Relaxed structures: P42/mnm CrO2(110) on P21/m MoTe2(001)

5 cells of CrO2(110) on 4 of MoTe2(001), with [1-10] along [100]; the film is strained by +1.6% and −4.0% in the plane and +1.3% along its normal. The learned potential PET-MAD placed the film on the substrate, for up to three pairs of terminations. DFT then relaxed up to 6 Å on each side of the interface, with the rest of the substrate held and the rest of the film rigid, and the same atoms of each slab alone.

The interface (40 Cr, 16 Mo, 80 O and 32 Te atoms), relaxed in r2SCAN+rVV10:
168
Lattice="0 6.3308 0 -13.989 0 0 0 0 38.4" pbc="T T F"
Te -11.366 3.628 6.754
Te -7.869 3.628 6.754
Te -4.371 3.628 6.754
Te -0.874 3.628 6.754
Te -13.115 0.441 7.326
Te -9.618 0.441 7.326
Te -6.12 0.441 7.326
Te -2.623 0.441 7.326
Mo -13.114 4.297 8.702
Mo -9.616 4.297 8.702
Mo -6.119 4.297 8.702
Mo -2.622 4.297 8.702
Mo -11.368 2.01 8.906
Mo -7.871 2.01 8.906
Mo -4.374 2.01 8.906
Mo -0.877 2.01 8.906
Te -11.373 5.863 10.253
Te -7.876 5.863 10.253
Te -4.378 5.863 10.253
Te -0.881 5.863 10.253
Te -13.115 2.672 10.855
Te -9.618 2.672 10.855
Te -6.12 2.672 10.855
Te -2.623 2.672 10.855
Te -9.625 5.678 13.731
Te -6.124 5.687 13.716
Te -2.622 5.677 13.735
Te -13.118 5.67 13.751
Te -11.371 2.519 14.407
Te -7.873 2.531 14.389
Te -4.374 2.531 14.391
Te -0.876 2.519 14.408
Mo -11.357 5.018 15.693
Mo -7.862 5.033 15.67
Mo -4.388 5.032 15.672
Mo -0.888 5.017 15.695
Mo -13.117 0.94 15.928
Mo -9.604 0.954 15.913
Mo -6.125 0.963 15.903
Mo -2.643 0.952 15.915
Te -13.116 3.447 17.214
Te -9.597 3.461 17.213
Te -6.126 3.473 17.211
Te -2.651 3.459 17.213
Te -11.343 0.297 17.857
Te -7.852 0.296 17.856
Te -4.399 0.296 17.856
Te -0.901 0.298 17.857
O -13.155 2.618 19.793
O -10.37 2.644 19.8
O -1.951 2.64 19.8
O -7.572 2.678 19.787
O -4.746 2.675 19.788
O -11.766 4.681 20.872
O -8.967 4.662 20.881
O -6.159 4.652 20.889
O -3.351 4.664 20.88
O -0.555 4.682 20.872
O -8.973 0.767 20.991
O -6.159 0.76 20.962
O -3.345 0.769 20.998
Cr -8.958 2.727 20.955
Cr -6.16 2.712 20.956
Cr -3.362 2.73 20.956
Cr -11.759 2.761 20.96
Cr -0.561 2.764 20.959
O -11.767 0.784 21.052
O -0.554 0.785 21.056
Cr -13.154 5.908 21.244
Cr -10.359 5.891 21.221
Cr -7.56 5.87 21.197
Cr -4.759 5.872 21.198
Cr -1.96 5.894 21.225
O -13.154 2.747 22.276
O -10.35 2.732 22.274
O -7.558 2.709 22.27
O -4.762 2.71 22.27
O -1.969 2.734 22.274
O -13.154 5.814 22.981
O -10.357 5.82 22.97
O -7.559 5.828 22.957
O -4.761 5.827 22.958
O -1.963 5.819 22.972
O -11.756 1.416 24.18
O -8.959 1.414 24.182
O -6.159 1.413 24.182
O -3.359 1.414 24.182
O -0.563 1.416 24.179
Cr -13.154 2.678 24.17
Cr -10.355 2.676 24.165
Cr -7.558 2.672 24.164
Cr -4.761 2.673 24.164
Cr -1.964 2.676 24.166
O -11.751 3.934 24.227
O -8.952 3.931 24.218
O -6.159 3.929 24.211
O -3.367 3.932 24.219
O -0.567 3.934 24.227
Cr -11.753 5.836 24.265
Cr -8.955 5.831 24.256
Cr -6.16 5.831 24.251
Cr -3.365 5.832 24.257
Cr -0.566 5.837 24.266
O -13.154 5.84 25.463
O -10.356 5.84 25.463
O -7.559 5.84 25.463
O -4.761 5.84 25.463
O -1.963 5.84 25.463
O -13.154 2.674 26.127
O -10.356 2.674 26.127
O -7.559 2.674 26.127
O -4.761 2.674 26.127
O -1.963 2.674 26.127
O -11.755 0.759 27.373
O -8.957 0.759 27.373
O -6.16 0.759 27.373
O -3.362 0.759 27.373
O -0.564 0.759 27.373
Cr -11.755 2.674 27.373
Cr -8.957 2.674 27.373
Cr -6.16 2.674 27.373
Cr -3.362 2.674 27.373
Cr -0.564 2.674 27.373
O -11.755 4.59 27.373
O -8.957 4.59 27.373
O -6.16 4.59 27.373
O -3.362 4.59 27.373
O -0.564 4.59 27.373
Cr -13.154 5.84 27.373
Cr -10.356 5.84 27.373
Cr -7.559 5.84 27.373
Cr -4.761 5.84 27.373
Cr -1.963 5.84 27.373
O -13.154 2.674 28.62
O -10.356 2.674 28.62
O -7.559 2.674 28.62
O -4.761 2.674 28.62
O -1.963 2.674 28.62
O -13.154 5.84 29.284
O -10.356 5.84 29.284
O -7.559 5.84 29.284
O -4.761 5.84 29.284
O -1.963 5.84 29.284
O -11.755 1.425 30.53
O -8.957 1.425 30.53
O -6.16 1.425 30.53
O -3.362 1.425 30.53
O -0.564 1.425 30.53
Cr -13.154 2.674 30.53
Cr -10.356 2.674 30.53
Cr -7.559 2.674 30.53
Cr -4.761 2.674 30.53
Cr -1.963 2.674 30.53
O -11.755 3.924 30.53
O -8.957 3.924 30.53
O -6.16 3.924 30.53
O -3.362 3.924 30.53
O -0.564 3.924 30.53
Cr -11.755 5.84 30.53
Cr -8.957 5.84 30.53
Cr -6.16 5.84 30.53
Cr -3.362 5.84 30.53
Cr -0.564 5.84 30.53
O -13.154 5.84 31.776
O -10.356 5.84 31.776
O -7.559 5.84 31.776
O -4.761 5.84 31.776
O -1.963 5.84 31.776

The strained slab of P42/mnm CrO2(110) alone (40 Cr and 80 O atoms), relaxed in r2SCAN+rVV10:
120
Lattice="0 6.3308 0 -13.989 0 0 0 0 25.6" pbc="T T F"
O -13.147 2.725 6.844
O -10.349 2.725 6.844
O -7.551 2.725 6.844
O -4.753 2.725 6.844
O -1.956 2.725 6.844
O -11.752 0.772 7.946
O -8.954 0.772 7.946
O -6.156 0.772 7.946
O -3.358 0.772 7.946
O -0.56 0.772 7.946
Cr -11.759 2.725 7.938
Cr -8.961 2.725 7.938
Cr -6.163 2.725 7.938
Cr -3.365 2.725 7.938
Cr -0.568 2.725 7.938
O -11.752 4.678 7.946
O -8.954 4.678 7.946
O -6.156 4.678 7.946
O -3.358 4.678 7.946
O -0.56 4.678 7.946
Cr -13.152 5.891 8.222
Cr -10.354 5.891 8.222
Cr -7.556 5.891 8.222
Cr -4.758 5.891 8.222
Cr -1.96 5.891 8.222
O -13.161 2.725 9.285
O -10.363 2.725 9.285
O -7.565 2.725 9.285
O -4.767 2.725 9.285
O -1.969 2.725 9.285
O -13.154 5.89 9.971
O -10.356 5.89 9.971
O -7.559 5.89 9.971
O -4.761 5.89 9.971
O -1.963 5.89 9.971
O -11.757 1.467 11.209
O -8.959 1.467 11.209
O -6.161 1.467 11.209
O -3.363 1.467 11.209
O -0.566 1.467 11.209
Cr -13.156 2.725 11.169
Cr -10.358 2.725 11.169
Cr -7.561 2.725 11.169
Cr -4.763 2.725 11.169
Cr -1.965 2.725 11.169
O -11.757 3.983 11.209
O -8.959 3.983 11.209
O -6.161 3.983 11.209
O -3.363 3.983 11.209
O -0.566 3.983 11.209
Cr -11.757 5.89 11.264
Cr -8.959 5.89 11.264
Cr -6.161 5.89 11.264
Cr -3.363 5.89 11.264
Cr -0.566 5.89 11.264
O -13.155 5.89 12.468
O -10.358 5.89 12.468
O -7.56 5.89 12.468
O -4.762 5.89 12.468
O -1.964 5.89 12.468
O -13.155 2.725 13.132
O -10.358 2.725 13.132
O -7.56 2.725 13.132
O -4.762 2.725 13.132
O -1.964 2.725 13.132
O -11.757 0.809 14.378
O -8.959 0.809 14.378
O -6.161 0.809 14.378
O -3.363 0.809 14.378
O -0.565 0.809 14.378
Cr -11.757 2.725 14.378
Cr -8.959 2.725 14.378
Cr -6.161 2.725 14.378
Cr -3.363 2.725 14.378
Cr -0.565 2.725 14.378
O -11.757 4.641 14.378
O -8.959 4.641 14.378
O -6.161 4.641 14.378
O -3.363 4.641 14.378
O -0.565 4.641 14.378
Cr -13.155 5.89 14.378
Cr -10.358 5.89 14.378
Cr -7.56 5.89 14.378
Cr -4.762 5.89 14.378
Cr -1.964 5.89 14.378
O -13.155 2.725 15.625
O -10.358 2.725 15.625
O -7.56 2.725 15.625
O -4.762 2.725 15.625
O -1.964 2.725 15.625
O -13.155 5.89 16.289
O -10.358 5.89 16.289
O -7.56 5.89 16.289
O -4.762 5.89 16.289
O -1.964 5.89 16.289
O -11.757 1.476 17.535
O -8.959 1.476 17.535
O -6.161 1.476 17.535
O -3.363 1.476 17.535
O -0.565 1.476 17.535
Cr -13.155 2.725 17.535
Cr -10.358 2.725 17.535
Cr -7.56 2.725 17.535
Cr -4.762 2.725 17.535
Cr -1.964 2.725 17.535
O -11.757 3.975 17.535
O -8.959 3.975 17.535
O -6.161 3.975 17.535
O -3.363 3.975 17.535
O -0.565 3.975 17.535
Cr -11.757 5.89 17.535
Cr -8.959 5.89 17.535
Cr -6.161 5.89 17.535
Cr -3.363 5.89 17.535
Cr -0.565 5.89 17.535
O -13.155 5.89 18.781
O -10.358 5.89 18.781
O -7.56 5.89 18.781
O -4.762 5.89 18.781
O -1.964 5.89 18.781

The interface (40 Cr, 16 Mo, 80 O and 32 Te atoms), relaxed in r2SCAN+rVV10:
168
Lattice="0 6.3308 0 -13.989 0 0 0 0 38.4" pbc="T T F"
Te -13.11 5.041 6.75
Te -9.613 5.041 6.75
Te -6.115 5.041 6.75
Te -2.618 5.041 6.75
Te -11.364 1.897 7.32
Te -7.867 1.897 7.32
Te -4.369 1.897 7.32
Te -0.872 1.897 7.32
Mo -11.363 4.376 8.701
Mo -7.865 4.376 8.701
Mo -4.368 4.376 8.701
Mo -0.871 4.376 8.701
Mo -13.115 0.332 8.901
Mo -9.618 0.332 8.901
Mo -6.121 0.332 8.901
Mo -2.623 0.332 8.901
Te -13.114 2.803 10.25
Te -9.616 2.803 10.25
Te -6.119 2.803 10.25
Te -2.622 2.803 10.25
Te -11.366 5.999 10.85
Te -7.869 5.999 10.85
Te -4.372 5.999 10.85
Te -0.874 5.999 10.85
Te -7.869 2.942 13.713
Te -11.37 2.955 13.737
Te -4.364 2.951 13.727
Te -0.872 2.96 13.751
Te -13.117 6.111 14.41
Te -9.618 6.1 14.392
Te -6.119 6.097 14.386
Te -2.618 6.108 14.407
Mo -13.107 3.613 15.698
Mo -9.601 3.598 15.671
Mo -6.127 3.595 15.665
Mo -2.636 3.609 15.691
Mo -11.349 1.349 15.915
Mo -7.862 1.335 15.899
Mo -4.387 1.344 15.908
Mo -0.874 1.358 15.929
Te -11.338 5.172 17.209
Te -7.861 5.156 17.207
Te -4.395 5.166 17.207
Te -0.878 5.183 17.216
Te -13.093 1.999 17.858
Te -9.588 2.001 17.853
Te -6.135 2.002 17.852
Te -2.651 2 17.855
O -11.965 5.995 19.786
O -9.177 5.962 19.776
O -6.344 5.954 19.773
O -3.549 5.982 19.785
O -0.76 6.015 19.776
O -13.361 3.948 20.869
O -10.569 3.963 20.872
O -7.76 3.976 20.883
O -4.949 3.969 20.876
O -2.149 3.951 20.869
Cr -13.357 5.865 20.946
Cr -10.557 5.894 20.94
Cr -4.96 5.905 20.938
Cr -2.157 5.871 20.948
O -13.362 1.514 21.046
O -10.574 1.528 20.992
O -7.761 1.536 20.956
O -4.945 1.533 20.973
O -2.147 1.518 21.034
Cr -7.758 5.915 20.953
Cr -11.956 2.733 21.221
Cr -3.559 2.741 21.211
Cr -0.763 2.723 21.235
Cr -9.159 2.754 21.19
Cr -6.357 2.758 21.185
O -11.951 5.885 22.265
O -9.159 5.908 22.261
O -6.355 5.914 22.261
O -3.566 5.892 22.263
O -0.764 5.876 22.266
O -9.157 2.807 22.948
O -6.359 2.805 22.945
O -11.955 2.816 22.965
O -3.561 2.812 22.96
O -0.763 2.82 22.973
O -13.354 0.882 24.176
O -10.559 0.883 24.183
O -7.758 0.883 24.183
O -4.958 0.883 24.184
O -2.161 0.882 24.177
Cr -7.757 2.796 24.241
Cr -4.965 2.796 24.247
O -13.351 4.693 24.214
O -10.551 4.695 24.212
O -7.757 4.698 24.203
O -4.964 4.696 24.21
O -2.167 4.693 24.213
Cr -0.764 5.95 24.163
Cr -11.954 5.952 24.157
Cr -9.157 5.954 24.158
Cr -6.358 5.955 24.157
Cr -3.562 5.952 24.156
Cr -13.351 2.791 24.261
Cr -10.55 2.795 24.25
Cr -2.167 2.792 24.259
O -11.954 2.788 25.456
O -9.157 2.788 25.456
O -6.359 2.788 25.456
O -3.561 2.788 25.456
O -0.763 2.788 25.456
O -11.954 5.953 26.121
O -9.157 5.953 26.121
O -6.359 5.953 26.121
O -3.561 5.953 26.121
O -0.763 5.953 26.121
O -13.353 1.538 27.367
O -10.556 1.538 27.367
O -7.758 1.538 27.367
O -4.96 1.538 27.367
O -2.162 1.538 27.367
Cr -11.954 2.788 27.367
Cr -9.157 2.788 27.367
Cr -6.359 2.788 27.367
Cr -3.561 2.788 27.367
Cr -0.763 2.788 27.367
O -13.353 4.037 27.367
O -10.556 4.037 27.367
O -7.758 4.037 27.367
O -4.96 4.037 27.367
O -2.162 4.037 27.367
Cr -13.353 5.953 27.367
Cr -10.556 5.953 27.367
Cr -7.758 5.953 27.367
Cr -4.96 5.953 27.367
Cr -2.162 5.953 27.367
O -11.954 5.953 28.613
O -9.157 5.953 28.613
O -6.359 5.953 28.613
O -3.561 5.953 28.613
O -0.763 5.953 28.613
O -11.954 2.788 29.277
O -9.157 2.788 29.277
O -6.359 2.788 29.277
O -3.561 2.788 29.277
O -0.763 2.788 29.277
O -13.353 0.872 30.523
O -10.556 0.872 30.523
O -7.758 0.872 30.523
O -4.96 0.872 30.523
O -2.162 0.872 30.523
Cr -13.353 2.788 30.523
Cr -10.556 2.788 30.523
Cr -7.758 2.788 30.523
Cr -4.96 2.788 30.523
Cr -2.162 2.788 30.523
O -13.353 4.703 30.523
O -10.556 4.703 30.523
O -7.758 4.703 30.523
O -4.96 4.703 30.523
O -2.162 4.703 30.523
Cr -11.954 5.953 30.523
Cr -9.157 5.953 30.523
Cr -6.359 5.953 30.523
Cr -3.561 5.953 30.523
Cr -0.763 5.953 30.523
O -11.954 2.788 31.77
O -9.157 2.788 31.77
O -6.359 2.788 31.77
O -3.561 2.788 31.77
O -0.763 2.788 31.77
